Relaxed structures: CdZn3W4O16

Biaxial strain was applied to CdZn3W4O16 in the (100) plane. Positive strain is tensile. Indices refer to the conventional cell of the ordered crystal (P2). The atoms and the rest of the lattice relaxed, so that the only stress is the imposed one.

CdZn3W4O16 (P2), -1% biaxial strain in the (100) plane, relaxed in r2SCAN:
{"group": "P2", "cell": {"a": 6.856, "b": 5.725, "c": 6.876, "beta": 92.35}, "sites": [["Cd", "1a", 0, 0.9897, 0], ["O", "2e", 0.0109, 0.5652, 0.7012], ["O", "2e", 0.0612, 0.0527, 0.6892], ["O", "2e", 0.2073, 0.3, 0.0484], ["O", "2e", 0.2454, 0.7611, 0.0514], ["O", "2e", 0.2657, 0.7763, 0.4471], ["O", "2e", 0.3052, 0.2914, 0.4548], ["O", "2e", 0.4482, 0.0422, 0.7977], ["O", "2e", 0.48, 0.5606, 0.7937], ["W", "1b", 0, 0.8495, 0.5], ["W", "1c", 0.5, 0.8526, 0], ["W", "2e", 0.2571, 0.4849, 0.2544], ["Zn", "1d", 0.5, 0.9893, 0.5], ["Zn", "2e", 0.2474, 0.353, 0.7482]]}

CdZn3W4O16 (P2), -1% biaxial strain in the (100) plane, relaxed in PBEsol:
{"group": "P2", "cell": {"a": 6.844, "b": 5.717, "c": 6.865, "beta": 92.42}, "sites": [["Cd", "1a", 0, 0.9912, 0], ["O", "2e", 0.0118, 0.565, 0.7002], ["O", "2e", 0.0624, 0.0527, 0.6897], ["O", "2e", 0.2067, 0.3004, 0.0473], ["O", "2e", 0.244, 0.7614, 0.0521], ["O", "2e", 0.2666, 0.7759, 0.4464], ["O", "2e", 0.3061, 0.291, 0.4551], ["O", "2e", 0.4477, 0.0425, 0.7972], ["O", "2e", 0.4793, 0.5614, 0.795], ["W", "1b", 0, 0.8478, 0.5], ["W", "1c", 0.5, 0.8511, 0], ["W", "2e", 0.2569, 0.4863, 0.2544], ["Zn", "1d", 0.5, 0.9908, 0.5], ["Zn", "2e", 0.2479, 0.3512, 0.7489]]}

CdZn3W4O16 (P2), +1% biaxial strain in the (100) plane, relaxed in r2SCAN (doubtful: two programs disagree under PBEsol):
{"group": "P2", "cell": {"a": 6.759, "b": 5.841, "c": 6.995, "beta": 92.33}, "sites": [["Cd", "1a", 0, 0.013, 0], ["O", "2e", 0.0452, 0.6974, 0.2073], ["O", "2e", 0.047, 0.239, 0.2476], ["O", "2e", 0.206, 0.9646, 0.5469], ["O", "2e", 0.2072, 0.441, 0.5154], ["O", "2e", 0.2962, 0.4341, 0.9918], ["O", "2e", 0.3101, 0.9512, 0.9378], ["O", "2e", 0.4475, 0.224, 0.2618], ["O", "2e", 0.4573, 0.7021, 0.3018], ["W", "1b", 0, 0.1517, 0.5], ["W", "1c", 0.5, 0.1528, 0], ["W", "2e", 0.2532, 0.5122, 0.256], ["Zn", "1d", 0.5, 0.0183, 0.5], ["Zn", "2e", 0.2516, 0.6387, 0.7534]]}

CdZn3W4O16 (P2), +1% biaxial strain in the (100) plane, relaxed in PBEsol (doubtful: two programs disagree under PBEsol):
{"group": "P2", "cell": {"a": 6.743, "b": 5.833, "c": 6.982, "beta": 92.43}, "sites": [["Cd", "1a", 0, 0.0112, 0], ["O", "2e", 0.0441, 0.697, 0.2068], ["O", "2e", 0.0477, 0.2386, 0.2461], ["O", "2e", 0.206, 0.4403, 0.5162], ["O", "2e", 0.2066, 0.9643, 0.5475], ["O", "2e", 0.2972, 0.4343, 0.991], ["O", "2e", 0.3095, 0.9513, 0.9366], ["O", "2e", 0.4468, 0.2242, 0.2627], ["O", "2e", 0.4578, 0.7025, 0.3029], ["W", "1b", 0, 0.1532, 0.5], ["W", "1c", 0.5, 0.1548, 0], ["W", "2e", 0.2532, 0.5105, 0.2559], ["Zn", "1d", 0.5, 0.0154, 0.5], ["Zn", "2e", 0.2516, 0.6415, 0.753]]}

CdZn3W4O16 (P2), +2% biaxial strain in the (100) plane, relaxed in r2SCAN (doubtful: two programs disagree under PBEsol):
{"group": "P2", "cell": {"a": 6.708, "b": 5.899, "c": 7.064, "beta": 92.14}, "sites": [["Cd", "1a", 0, 0.0148, 0], ["O", "2e", 0.0434, 0.6963, 0.2077], ["O", "2e", 0.0447, 0.2395, 0.2487], ["O", "2e", 0.2077, 0.4412, 0.5129], ["O", "2e", 0.2081, 0.9687, 0.5437], ["O", "2e", 0.2946, 0.4331, 0.9932], ["O", "2e", 0.3097, 0.9534, 0.9382], ["O", "2e", 0.4478, 0.2248, 0.2598], ["O", "2e", 0.4589, 0.6977, 0.2988], ["W", "1b", 0, 0.1537, 0.5], ["W", "1c", 0.5, 0.1536, 0], ["W", "2e", 0.2524, 0.511, 0.2552], ["Zn", "1d", 0.5, 0.0269, 0.5], ["Zn", "2e", 0.2515, 0.6317, 0.7539]]}

CdZn3W4O16 (P2), +2% biaxial strain in the (100) plane, relaxed in PBEsol (doubtful: two programs disagree under PBEsol):
{"group": "P2", "cell": {"a": 6.691, "b": 5.89, "c": 7.051, "beta": 92.23}, "sites": [["Cd", "1a", 0, 0.013, 0], ["O", "2e", 0.0425, 0.6958, 0.2072], ["O", "2e", 0.0455, 0.2392, 0.2472], ["O", "2e", 0.2064, 0.4407, 0.5138], ["O", "2e", 0.2087, 0.9687, 0.5443], ["O", "2e", 0.2956, 0.4333, 0.9924], ["O", "2e", 0.3091, 0.9535, 0.937], ["O", "2e", 0.4471, 0.225, 0.2606], ["O", "2e", 0.4595, 0.6981, 0.3], ["W", "1b", 0, 0.1555, 0.5], ["W", "1c", 0.5, 0.1557, 0], ["W", "2e", 0.2525, 0.5093, 0.2552], ["Zn", "1d", 0.5, 0.0234, 0.5], ["Zn", "2e", 0.2515, 0.6346, 0.754]]}

CdZn3W4O16 (P2), +2% biaxial strain in the (100) plane, other dimensions held, relaxed in r2SCAN (doubtful: two programs disagree under PBEsol):
{"group": "P2", "cell": {"a": 6.816, "b": 5.899, "c": 7.064, "beta": 92.45}, "sites": [["Cd", "1a", 0, 0.0122, 0], ["O", "2e", 0.0453, 0.6943, 0.2066], ["O", "2e", 0.047, 0.2383, 0.2487], ["O", "2e", 0.2059, 0.9699, 0.5456], ["O", "2e", 0.2065, 0.4422, 0.5134], ["O", "2e", 0.2964, 0.4345, 0.993], ["O", "2e", 0.3104, 0.9556, 0.9382], ["O", "2e", 0.4468, 0.2239, 0.26], ["O", "2e", 0.4565, 0.6969, 0.3001], ["W", "1b", 0, 0.1537, 0.5], ["W", "1c", 0.5, 0.1539, 0], ["W", "2e", 0.2524, 0.5107, 0.2553], ["Zn", "1d", 0.5, 0.0251, 0.5], ["Zn", "2e", 0.2521, 0.633, 0.7536]]}

CdZn3W4O16 (P2), +2% biaxial strain in the (100) plane, other dimensions held, relaxed in PBEsol (doubtful: two programs disagree under PBEsol):
{"group": "P2", "cell": {"a": 6.801, "b": 5.89, "c": 7.051, "beta": 92.53}, "sites": [["Cd", "1a", 0, 0.0104, 0], ["O", "2e", 0.0444, 0.6936, 0.2061], ["O", "2e", 0.048, 0.2379, 0.2474], ["O", "2e", 0.2052, 0.4418, 0.5143], ["O", "2e", 0.2066, 0.9698, 0.5463], ["O", "2e", 0.2977, 0.4348, 0.9924], ["O", "2e", 0.3097, 0.9559, 0.9369], ["O", "2e", 0.4459, 0.2241, 0.2608], ["O", "2e", 0.4572, 0.6974, 0.3016], ["W", "1b", 0, 0.1553, 0.5], ["W", "1c", 0.5, 0.156, 0], ["W", "2e", 0.2525, 0.509, 0.2554], ["Zn", "1d", 0.5, 0.0205, 0.5], ["Zn", "2e", 0.2522, 0.6364, 0.7536]]}
